Relaxed structures from a DFT study of these cases:
- W on In's site near the interface of amorphous Al2O3 on amorphous In3GaZn2O8
- W on In's site with added H near the interface of amorphous Al2O3 on amorphous In3GaZn2O8

They can include metastable forms and reference structures, such as a clean host or a free molecule. Learned potentials proposed many of the starting structures, and made any amorphous part.

A periodic cell (Al52Ga10HIn29O158WZn20, charge +4), relaxed in r2SCAN:
271
Lattice="11 0 0 0 11 0 0 0 26.1985" pbc="T T T"
O 0.303 10.04 0.234
O 7.516 9.45 0.279
In 8.203 3.5 0.404
O 5.408 7.099 0.389
In 2.531 3.709 0.639
Zn 3.576 0.322 0.745
Zn 6.902 0.229 0.779
O 9.173 5.176 0.976
Ga 5.678 5.255 0.988
O 5.996 3.215 1.132
In 3.418 7.432 1.129
In 9.389 9.108 1.078
O 1.294 7.718 1.177
O 3.819 5.19 1.429
In 0.055 6.012 1.405
Zn 0.039 2.388 1.647
O 9.171 2.222 1.698
O 3.256 9.662 1.73
O 3.286 2.014 1.911
Zn 1.323 9.708 1.977
O 1.025 3.945 2.292
O 5.846 0.127 2.418
O 9.451 7.473 2.382
O 0.865 0.77 2.595
O 8.858 10.522 2.571
O 6.498 5.694 2.668
Zn 8.436 5.727 2.691
In 5.323 2.134 2.774
O 3.966 7.262 3.176
Zn 4.071 5.164 3.416
Ga 10.313 0.082 3.537
Ga 2.337 1.532 3.487
Zn 8.867 2.739 3.507
In 4.268 9.482 3.55
O 0.576 6.498 3.617
O 0.237 9.43 3.651
O 7.15 1.992 3.937
O 9.423 4.515 4.003
Ga 10.214 7.731 4.073
In 7.264 10.727 4.093
O 4.684 3.514 4.228
O 6.127 8.979 4.247
O 3.59 0.394 4.286
In 0.632 4.431 4.325
Zn 2.316 7.115 4.287
In 6.353 6.916 4.461
O 10.063 1.539 4.609
O 2.63 5.274 4.847
O 1.763 2.551 4.929
O 8.509 7.126 4.942
O 2.875 8.755 5.2
Zn 1.117 9.521 5.428
O 8.891 10.196 5.484
In 6.318 2.904 5.625
O 6.84 5.017 5.655
O 10.812 8.095 5.893
Zn 4.397 0.473 6.025
O 6.457 0.54 6.035
In 8.941 5.045 6.027
In 3.173 3.814 6.14
O 5.034 6.923 6.106
O 0.074 4.846 6.333
In 9.138 1.048 6.421
Zn 1.101 1.612 6.559
O 4.549 2.321 6.642
In 8.827 8.409 6.678
O 8.111 2.996 6.786
O 1.073 10.678 6.945
In 3.83 8.245 7.037
Zn 0.355 6.585 7.056
Zn 5.831 5.588 7.209
O 10.512 2.073 7.578
O 9.335 6.495 7.648
O 4.375 10.257 7.604
O 2.149 2.803 7.784
O 7.171 8.797 7.821
O 1.719 7.799 7.902
O 4.25 4.653 8.02
In 6.49 10.788 8.019
Ga 0.892 9.501 8.317
O 8.46 0.474 8.431
In 4.083 2.537 8.699
In 8.076 2.565 8.822
O 6.094 1.804 9.015
O 6.677 5.776 8.965
In 0.448 3.085 9.077
O 4.365 7.86 9.131
O 10.207 9.229 9.071
Zn 8.69 5.754 9.277
In 6.598 7.892 9.575
O 9.402 3.979 9.757
Zn 2.16 7.489 9.804
In 4.003 9.983 9.763
In 4.706 5.446 9.915
O 1.898 9.658 9.915
O 3.484 1.009 10.001
In 9.459 0.052 10.231
O 6.127 9.949 10.187
O 10.993 1.406 10.388
O 1.792 3.851 10.459
Zn 1.685 0.567 10.619
Ga 10.197 8.151 10.641
O 4.632 3.456 10.727
O 0.464 6.863 10.691
O 8.532 7.295 10.651
O 8.059 1.722 10.923
Zn 6.013 2.006 10.994
O 3.108 6.345 11.055
O 5.939 6.687 11.335
Ga 3.042 2.979 11.619
O 10.148 9.677 11.74
In 9.19 3.164 11.793
In 1.324 5.346 11.903
O 4.1 9.464 12.099
Zn 5.861 10.482 12.053
Zn 7.668 6.449 12.204
O 2.267 1.439 12.326
In 4.374 7.354 12.364
O 5.453 1.235 12.69
O 10.935 3.581 12.658
O 8.064 4.697 12.774
O 7.662 10.256 12.926
O 2.842 4.232 12.962
O 10.228 0.943 13.5
Ga 10.728 10.074 13.487
Ga 0.982 1.658 13.57
In 2.766 9.515 13.722
O 7.146 7.771 13.804
O 0.784 8.544 13.785
O 0.561 5.782 13.868
O 3.489 7.503 14.109
Ga 5.903 1.978 14.278
O 5.651 3.824 14.259
Al 10.956 4.216 14.31
O 7.754 2.401 14.368
Al 7.447 4.191 14.358
Zn 3.817 4.405 14.521
W 7.575 9.38 14.458
O 1.381 10.945 14.471
O 0.934 2.881 14.901
Al 0.658 7.172 14.889
O 9.428 9.777 14.883
O 6.169 10.235 15.11
H 5.944 7.606 15.157
O 9.472 4.382 15.257
In 9.256 1.372 15.358
O 7.237 5.569 15.511
O 10.077 7.249 15.793
O 3.092 9.348 15.783
O 5.273 1.567 15.999
O 4.001 5.727 16.016
Al 3.529 7.57 15.979
O 5.532 7.596 16.038
Al 8.919 5.915 16.056
O 1.827 6.816 16.137
Al 1.847 10.475 16.31
O 3.005 3.512 16.356
Al 5.702 5.742 16.545
O 7.987 8.622 16.523
Al 9.763 8.89 16.494
O 7.96 0.409 16.722
Al 1.296 2.622 16.685
Al 2.318 5.187 16.791
Al 6.138 0.239 16.863
O 2.094 1.08 16.875
O 10.476 2.054 16.877
O 0.312 9.661 16.919
O 0.646 4.355 17.028
Al 4.505 2.831 17.063
Al 9.88 3.707 17.383
O 5.712 4.117 17.354
Al 6.543 8.262 17.534
O 5.467 9.757 17.533
O 8.159 2.967 17.607
O 8.943 5.264 17.67
O 3.779 7.674 17.91
O 6.622 6.392 17.983
Al 7.311 4.436 18.129
O 2.563 10.183 18.225
Al 8.032 1.362 18.255
Al 4.045 9.318 18.45
O 4.053 2.02 18.519
O 2.526 5.293 18.535
O 6.358 0.981 18.601
O 1.409 2.57 18.742
Al 0.852 9.57 18.708
Al 2.493 1.053 18.786
Al 2.738 6.916 19.144
O 10.192 3.496 19.194
Al 1.114 4.354 19.216
O 1.328 7.958 19.24
O 10.114 9.056 19.179
O 6.83 8.47 19.274
O 9.263 0.874 19.392
O 0.757 0.211 19.498
Al 10.839 1.841 19.495
O 0.042 5.737 19.51
Al 7.196 6.753 19.741
Al 5.062 1.496 19.919
O 7.517 4.67 19.873
Al 9.424 5.022 19.988
Al 10.635 7.41 19.957
O 8.902 6.79 20.08
O 4.483 9.305 20.173
Al 9.396 10.293 20.23
O 3.341 0.744 20.441
Al 6.267 9.665 20.501
O 3.452 6.7 20.738
O 5.875 2.797 20.942
O 5.946 6.292 20.905
O 1.807 4.242 20.953
O 7.933 10.005 21.047
O 5.798 0.34 21.129
O 0.381 1.887 21.226
Al 6.135 4.545 21.32
Al 0.863 0.175 21.441
O 1.879 9.726 21.45
Al 3.603 10.23 21.484
O 9.822 4.609 21.659
O 0.066 7.404 21.677
O 10.316 10.395 21.707
Al 2.881 5.398 21.759
Al 4.871 7.42 21.803
Al 1.279 3.035 22.133
O 6.141 8.7 22.07
Al 6.54 1.62 22.235
O 4.33 4.504 22.283
Al 1.601 8.122 22.421
Al 0.045 5.732 22.576
O 3.51 8.435 22.614
O 8.16 2.285 22.684
Al 7.566 9.53 22.708
O 7.145 4.814 22.827
O 1.825 6.285 22.858
O 2.682 2.348 22.999
Al 8.792 4.092 23.011
O 3.987 10.924 23.175
O 0.966 0.369 23.353
O 0.592 4.021 23.37
Al 10.422 9.998 23.423
O 7.016 0.059 23.515
Al 4.098 3.256 23.497
O 8.971 8.877 23.527
O 5.535 2.231 23.648
O 5.032 6.694 23.578
Al 2.601 0.772 23.815
O 9.724 5.835 23.798
O 0.7 8.803 23.887
Al 6.45 5.793 24.144
Al 4.064 8.044 24.247
Al 8.541 1.517 24.263
Al 5.385 10.89 24.3
Al 9.18 7.34 24.457
O 9.82 0.32 24.573
O 9.315 3.314 24.631
O 7.451 7.12 24.81
O 5.324 9.179 24.832
Al 0.039 3.804 25.005
O 3.96 3.334 25.275
Al 0.5 0.565 25.391
O 2.75 7.993 25.363
O 2.318 0.487 25.49
O 6.406 4.614 25.468
O 7.414 1.779 25.631
Al 5.649 2.582 25.57
Al 0.956 8.381 25.644
O 5.146 0.77 25.834
O 10.214 7.719 25.823
Al 6.481 8.239 25.81
O 0.489 2.292 25.886
O 0.975 4.931 25.987

A periodic cell (Al52Ga10HIn29O158WZn20, charge +3, net moment 1 μB), relaxed in r2SCAN:
271
Lattice="11 0 0 0 11 0 0 0 26.1985" pbc="T T T"
O 0.33 10.048 0.224
O 7.536 9.46 0.272
In 8.223 3.526 0.378
O 5.433 7.104 0.395
In 2.539 3.709 0.617
Zn 3.61 0.311 0.748
Zn 6.929 0.238 0.786
O 9.178 5.202 0.969
Ga 5.691 5.257 0.985
O 6.007 3.223 1.116
In 3.436 7.429 1.128
In 9.407 9.117 1.077
O 1.307 7.72 1.181
O 3.827 5.189 1.41
In 0.063 6.018 1.404
Zn 0.043 2.407 1.623
O 9.177 2.24 1.678
O 3.266 9.654 1.733
O 3.29 2.015 1.894
Zn 1.332 9.718 1.97
O 1.026 3.964 2.277
O 5.838 0.12 2.41
O 9.439 7.489 2.389
O 0.855 0.785 2.573
O 8.848 10.53 2.569
In 5.334 2.133 2.744
O 6.492 5.688 2.674
Zn 8.426 5.745 2.68
O 3.97 7.239 3.177
Zn 4.076 5.144 3.4
Ga 10.31 0.105 3.519
Ga 2.333 1.543 3.464
Zn 8.86 2.74 3.493
O 0.55 6.501 3.623
O 0.223 9.441 3.635
In 4.264 9.468 3.562
O 7.152 1.983 3.916
O 9.408 4.522 3.986
Ga 10.184 7.737 4.09
In 7.249 10.719 4.107
O 4.671 3.487 4.194
O 6.125 8.954 4.231
O 3.517 0.357 4.283
In 0.613 4.425 4.316
Zn 2.299 7.101 4.257
In 6.343 6.894 4.5
O 10.032 1.536 4.605
O 2.627 5.273 4.828
O 1.752 2.561 4.899
O 8.492 7.134 4.965
O 2.901 8.699 5.198
Zn 1.147 9.496 5.375
O 8.826 10.207 5.543
In 6.286 2.875 5.598
O 6.8 4.99 5.639
O 10.795 8.112 5.897
Zn 4.302 0.498 6.027
O 6.347 0.538 5.985
In 8.904 5.039 6.01
In 3.128 3.846 6.161
O 5.143 6.927 6.237
O 0.04 4.831 6.321
In 9.1 1.091 6.446
Zn 1.139 1.567 6.515
O 4.505 2.354 6.643
In 8.806 8.426 6.736
O 8.095 3.003 6.77
O 1.196 10.637 6.882
Zn 0.325 6.572 7.036
In 3.82 8.208 7.06
Zn 5.828 5.467 7.271
O 10.59 1.884 7.574
O 9.282 6.482 7.628
O 4.319 10.249 7.584
O 2.087 2.842 7.746
O 1.699 7.766 7.883
O 7.149 8.819 7.917
In 6.401 10.816 7.99
O 4.155 4.69 8.053
Ga 0.837 9.482 8.232
O 8.296 0.622 8.385
In 3.968 2.54 8.713
In 7.729 2.817 8.839
O 10.107 9.236 8.923
O 5.916 1.727 9.031
In 0.363 3.058 9.043
O 6.764 4.962 8.98
O 4.385 7.895 9.143
Zn 8.633 5.685 9.237
O 9.427 3.935 9.688
In 6.521 8.032 9.701
In 3.87 10.018 9.727
Zn 2.088 7.495 9.804
O 3.282 1.003 9.928
O 1.746 9.65 9.854
In 4.736 5.319 9.979
In 9.313 0.127 10.095
O 6.015 10.012 10.289
O 10.855 1.425 10.44
O 1.727 3.828 10.429
O 8.421 7.225 10.507
Ga 10.053 8.147 10.498
Zn 1.533 0.54 10.626
O 0.379 6.926 10.692
O 4.551 3.355 10.763
O 7.949 1.771 10.888
Zn 5.942 1.919 11.046
O 3.071 6.313 10.98
O 5.92 6.635 11.275
Ga 2.926 2.955 11.63
O 9.717 9.636 11.614
In 9.222 3.116 11.717
In 1.283 5.352 11.867
O 3.686 9.457 11.894
Zn 7.718 6.402 12.207
Zn 5.54 10.361 12.158
O 2.187 1.398 12.305
In 4.299 7.413 12.279
O 10.913 3.635 12.612
O 8.045 4.599 12.729
O 5.5 1.128 12.756
O 2.836 4.255 12.934
O 5.779 8.822 13.384
Ga 10.269 9.911 13.37
O 10.258 0.804 13.496
In 2.526 9.525 13.634
Ga 0.998 1.52 13.662
O 8.023 7.606 13.735
O 0.57 5.8 13.845
O 0.572 8.625 13.755
O 3.274 7.529 13.991
H 5.088 9.062 14.026
O 5.692 3.691 14.25
Al 7.466 4.103 14.331
Al 10.99 4.205 14.268
Ga 6.004 1.823 14.359
O 7.833 2.324 14.449
Zn 3.887 4.343 14.468
O 1.555 0.032 14.62
O 0.994 2.889 14.852
Al 0.67 7.197 14.852
W 7.266 8.759 14.905
O 9.213 9.801 14.91
O 6.565 10.461 15.156
O 9.573 4.378 15.302
In 9.251 1.119 15.41
O 7.314 5.518 15.462
O 3.196 9.377 15.704
O 10.148 7.277 15.824
O 4.109 5.838 15.896
Al 3.559 7.613 15.863
O 5.795 7.754 15.877
Al 8.992 5.927 16.017
O 5.349 1.555 16.092
O 1.868 6.85 16.099
O 3.085 3.579 16.298
Al 1.985 10.531 16.326
Al 5.8 5.831 16.426
Al 9.827 8.954 16.427
Al 1.326 2.645 16.641
Al 2.387 5.232 16.739
O 8.086 8.521 16.728
O 10.519 2.057 16.819
Al 6.288 0.231 16.893
O 2.192 1.153 16.915
O 0.375 9.715 16.9
O 8.106 0.358 16.975
O 0.722 4.366 17.037
Al 4.569 2.875 17.053
Al 9.887 3.7 17.301
O 5.749 4.188 17.277
O 8.169 2.983 17.633
O 8.969 5.282 17.646
Al 6.517 8.227 17.618
O 5.542 9.778 17.556
O 3.869 7.713 17.857
O 6.626 6.408 17.967
Al 7.328 4.478 18.084
O 2.619 10.222 18.191
Al 8.069 1.422 18.381
Al 4.093 9.357 18.428
O 2.594 5.341 18.486
O 4.106 2.137 18.55
O 6.396 0.992 18.689
Al 0.89 9.617 18.683
Al 2.553 1.133 18.779
O 1.451 2.609 18.763
O 10.23 3.53 19.144
Al 1.153 4.399 19.13
Al 2.809 6.961 19.095
O 1.398 8.006 19.216
O 10.18 9.107 19.216
O 6.828 8.449 19.338
O 0.813 0.246 19.502
O 9.317 0.952 19.502
Al 10.896 1.891 19.504
O 0.095 5.781 19.475
O 7.534 4.717 19.844
Al 7.239 6.738 19.752
Al 5.101 1.538 19.925
Al 9.476 5.051 19.925
Al 10.686 7.45 19.931
O 8.951 6.814 20.055
O 4.504 9.348 20.162
Al 9.438 10.332 20.248
O 3.383 0.799 20.427
Al 6.288 9.697 20.506
O 3.508 6.733 20.704
O 1.84 4.281 20.914
O 5.993 6.31 20.936
O 5.931 2.816 20.958
O 7.956 10.052 21.047
O 5.781 0.355 21.178
O 0.423 1.913 21.242
Al 6.175 4.564 21.314
Al 0.894 0.201 21.438
O 1.94 9.78 21.479
Al 3.663 10.304 21.468
O 9.85 4.636 21.618
Al 2.918 5.43 21.712
O 0.113 7.439 21.655
O 10.355 10.417 21.727
Al 4.907 7.444 21.804
Al 1.331 3.079 22.102
O 6.164 8.734 22.085
Al 6.565 1.637 22.248
O 4.355 4.524 22.264
Al 1.647 8.151 22.409
Al 0.08 5.76 22.535
O 3.542 8.432 22.622
O 8.195 2.289 22.68
Al 7.599 9.556 22.704
O 7.187 4.819 22.825
O 1.864 6.303 22.827
O 2.712 2.366 22.99
Al 8.837 4.099 22.977
O 4.011 10.941 23.191
O 0.622 4.046 23.343
O 0.985 0.387 23.389
Al 10.457 10.012 23.433
O 7.045 0.074 23.533
Al 4.125 3.283 23.484
O 8.999 8.894 23.523
O 5.566 2.265 23.65
O 5.072 6.7 23.586
Al 2.628 0.795 23.823
O 9.767 5.859 23.771
O 0.73 8.807 23.887
Al 6.492 5.801 24.137
Al 4.087 8.037 24.25
Al 8.565 1.524 24.261
Al 5.41 10.883 24.306
Al 9.213 7.353 24.444
O 9.838 0.329 24.587
O 9.346 3.335 24.614
O 7.487 7.128 24.812
O 5.34 9.178 24.844
Al 0.069 3.827 24.976
O 3.981 3.35 25.264
Al 0.533 0.581 25.377
O 2.772 7.987 25.367
O 2.352 0.512 25.501
O 6.437 4.628 25.467
O 7.439 1.795 25.626
Al 5.67 2.589 25.558
Al 0.978 8.384 25.642
O 5.174 0.777 25.832
O 10.235 7.729 25.823
Al 6.506 8.24 25.809
O 0.521 2.315 25.868
O 0.989 4.95 25.974

A periodic cell (Al52Ga10HIn29O158WZn20, charge +2), relaxed in r2SCAN:
271
Lattice="11 0 0 0 11 0 0 0 26.1985" pbc="T T T"
O 7.548 9.457 0.242
O 0.346 10.046 0.218
In 8.229 3.517 0.401
In 2.562 3.718 0.628
O 5.52 7.124 0.562
Zn 6.953 0.226 0.799
Zn 3.616 0.311 0.765
Ga 5.722 5.247 1.03
O 9.221 5.177 1.002
O 5.99 3.182 1.133
In 3.47 7.431 1.124
In 9.408 9.105 1.072
O 1.327 7.716 1.185
O 3.849 5.191 1.421
In 0.09 6.014 1.419
Zn 0.055 2.418 1.624
O 9.189 2.231 1.691
O 3.274 9.654 1.742
O 3.29 2.015 1.899
Zn 1.339 9.704 1.972
O 1.044 3.966 2.288
O 5.848 0.104 2.414
O 9.441 7.489 2.398
O 0.861 0.784 2.566
O 8.845 10.523 2.558
O 6.515 5.625 2.736
Zn 8.445 5.739 2.697
In 5.327 2.112 2.768
O 3.964 7.235 3.188
Zn 4.088 5.149 3.416
Ga 10.313 0.103 3.499
Ga 2.333 1.545 3.467
Zn 8.863 2.74 3.504
O 0.553 6.499 3.63
O 0.222 9.44 3.633
In 4.273 9.461 3.57
O 7.157 1.978 3.92
O 9.421 4.513 4.009
Ga 10.181 7.734 4.103
In 7.253 10.709 4.119
O 4.673 3.486 4.204
O 6.131 8.941 4.243
O 3.541 0.373 4.275
In 0.621 4.423 4.332
Zn 2.301 7.103 4.266
In 6.359 6.885 4.532
O 10.036 1.523 4.596
O 2.632 5.275 4.843
O 1.758 2.56 4.905
O 8.502 7.132 4.985
O 2.902 8.712 5.194
Zn 1.141 9.496 5.377
In 6.295 2.883 5.6
O 8.827 10.195 5.551
O 6.806 4.995 5.676
O 10.807 8.104 5.9
Zn 4.296 0.52 6.035
O 6.34 0.54 5.975
In 8.915 5.034 6.034
In 3.131 3.856 6.183
O 0.056 4.834 6.337
O 5.134 6.923 6.255
In 9.111 1.084 6.44
Zn 1.159 1.555 6.522
O 4.52 2.377 6.658
O 8.108 2.993 6.76
In 8.832 8.431 6.777
O 1.206 10.631 6.887
Zn 0.341 6.571 7.065
In 3.82 8.232 7.063
Zn 5.815 5.467 7.304
O 10.598 1.899 7.549
O 9.291 6.475 7.641
O 4.309 10.28 7.586
O 2.099 2.833 7.748
O 1.716 7.757 7.891
O 7.141 8.826 7.926
In 6.387 10.825 7.984
O 4.152 4.703 8.108
Ga 0.863 9.462 8.236
O 8.294 0.615 8.364
In 3.974 2.558 8.736
In 7.724 2.817 8.833
O 10.117 9.206 8.873
O 5.915 1.721 9.02
In 0.364 3.051 9.042
O 6.783 4.899 8.976
O 4.33 7.949 9.133
Zn 8.617 5.683 9.253
O 9.437 3.93 9.677
In 6.512 8.087 9.725
Zn 2.208 7.499 9.831
In 3.88 10.024 9.766
O 1.752 9.659 9.861
O 3.292 1.015 9.953
In 4.774 5.308 10.046
In 9.301 0.119 10.072
O 6.007 10.064 10.316
O 10.852 1.404 10.398
O 1.759 3.789 10.415
O 8.457 7.216 10.5
Ga 10.088 8.114 10.459
Zn 1.519 0.524 10.608
O 0.447 6.925 10.653
O 4.581 3.328 10.804
O 7.953 1.76 10.867
Zn 5.944 1.823 11.036
O 3.136 6.303 11.055
O 5.95 6.702 11.181
O 9.689 9.62 11.544
Ga 2.937 2.892 11.633
In 9.193 3.131 11.704
In 1.335 5.328 11.836
O 3.715 9.34 11.927
Zn 7.677 6.419 12.204
O 2.175 1.335 12.294
Zn 5.476 10.275 12.254
In 4.348 7.283 12.536
O 10.918 3.544 12.587
O 8.05 4.612 12.727
O 5.515 1.075 12.766
O 2.783 4.147 12.97
Ga 10.2 9.877 13.305
O 5.859 8.756 13.386
O 10.262 0.748 13.493
H 5.179 5.952 13.472
Ga 0.981 1.514 13.64
In 2.531 9.558 13.617
O 8.118 7.679 13.699
O 0.529 8.681 13.714
O 0.538 5.764 13.765
O 2.87 7.49 14.031
Zn 4.194 4.678 14.085
Al 10.961 4.181 14.22
O 5.784 3.635 14.318
Ga 6.051 1.786 14.357
O 7.888 2.281 14.425
Al 7.563 4.086 14.364
O 1.603 0.063 14.623
Al 0.799 7.188 14.712
W 7.108 8.764 14.752
O 9.111 9.777 14.836
O 0.909 2.853 14.86
O 6.633 10.511 15.084
O 9.514 4.368 15.228
In 9.267 1.068 15.408
O 7.321 5.531 15.46
O 10.2 7.244 15.706
O 3.154 9.344 15.733
O 5.911 7.756 15.832
O 4.093 5.872 15.882
Al 3.368 7.576 15.882
Al 9.012 5.946 15.981
O 5.368 1.526 16.096
O 1.768 6.762 16.162
O 3.023 3.53 16.333
Al 9.82 8.891 16.275
Al 1.954 10.519 16.311
Al 5.79 5.824 16.399
Al 1.31 2.631 16.624
O 8.101 8.467 16.634
Al 2.369 5.151 16.701
Al 6.293 0.216 16.898
O 2.14 1.125 16.934
O 10.482 2.026 16.851
O 0.32 9.715 16.864
O 8.095 0.341 16.986
Al 4.546 2.884 16.984
O 0.662 4.325 17.045
Al 9.87 3.677 17.321
O 5.732 4.197 17.263
O 5.547 9.738 17.527
O 8.96 5.273 17.615
Al 6.617 8.239 17.595
O 8.138 2.975 17.67
O 3.795 7.694 17.816
O 6.602 6.432 17.957
Al 7.311 4.49 18.07
O 2.61 10.21 18.211
Al 8.075 1.401 18.392
Al 4.076 9.317 18.383
O 4.136 2.115 18.497
O 2.558 5.295 18.453
Al 0.828 9.628 18.65
O 6.416 0.903 18.747
Al 2.555 1.137 18.748
O 1.446 2.595 18.79
Al 2.687 6.934 18.994
Al 1.123 4.383 19.116
O 10.218 3.525 19.165
O 1.328 8.016 19.162
O 10.144 9.119 19.248
O 6.879 8.477 19.328
O 0.797 0.227 19.52
O 9.318 0.966 19.527
Al 10.902 1.884 19.524
O 0.081 5.783 19.478
Al 7.224 6.732 19.748
O 7.501 4.752 19.837
Al 5.104 1.566 19.898
Al 9.465 5.052 19.932
Al 10.662 7.461 19.928
O 8.936 6.812 20.067
O 4.519 9.253 20.177
Al 9.454 10.355 20.277
O 3.384 0.837 20.387
Al 6.341 9.749 20.47
O 3.408 6.752 20.592
O 1.826 4.292 20.911
O 5.912 6.351 20.893
O 5.943 2.806 20.959
O 7.958 10.139 21.084
O 5.675 0.327 21.194
O 0.446 1.899 21.261
Al 6.113 4.595 21.332
Al 0.926 0.185 21.448
Al 4.792 7.666 21.418
Al 3.749 10.427 21.447
O 2.037 9.81 21.518
O 9.839 4.634 21.621
O 0.131 7.447 21.644
Al 2.917 5.46 21.675
O 10.393 10.394 21.742
O 6.166 8.729 22.031
Al 1.352 3.082 22.104
O 4.346 4.529 22.202
Al 6.538 1.627 22.282
Al 1.671 8.15 22.409
Al 0.089 5.756 22.526
O 3.577 8.307 22.612
O 8.184 2.273 22.691
Al 7.573 9.547 22.713
O 7.176 4.83 22.819
O 1.864 6.294 22.817
O 2.74 2.379 22.997
Al 8.82 4.09 22.967
O 4.012 10.927 23.216
O 0.625 4.039 23.342
O 1.001 0.393 23.416
Al 10.458 10.004 23.447
O 6.983 0.058 23.522
Al 4.132 3.342 23.497
O 8.991 8.892 23.518
O 5.576 2.331 23.657
Al 2.644 0.812 23.843
O 9.787 5.863 23.77
O 5.01 6.478 23.922
O 0.74 8.801 23.883
Al 6.527 5.757 24.204
Al 4.108 7.902 24.233
Al 8.594 1.553 24.281
Al 5.393 10.796 24.341
Al 9.229 7.353 24.445
O 9.838 0.325 24.587
O 9.345 3.34 24.608
O 7.521 7.106 24.838
O 5.343 9.097 24.831
Al 0.072 3.834 24.976
O 3.999 3.366 25.279
Al 0.543 0.584 25.376
O 2.788 7.993 25.368
O 2.363 0.545 25.522
O 6.545 4.596 25.544
O 7.451 1.774 25.637
Al 5.677 2.564 25.568
Al 1.002 8.381 25.642
O 5.177 0.75 25.825
O 10.253 7.731 25.822
Al 6.517 8.202 25.826
O 0.5 2.315 25.866
O 1.006 4.944 25.978
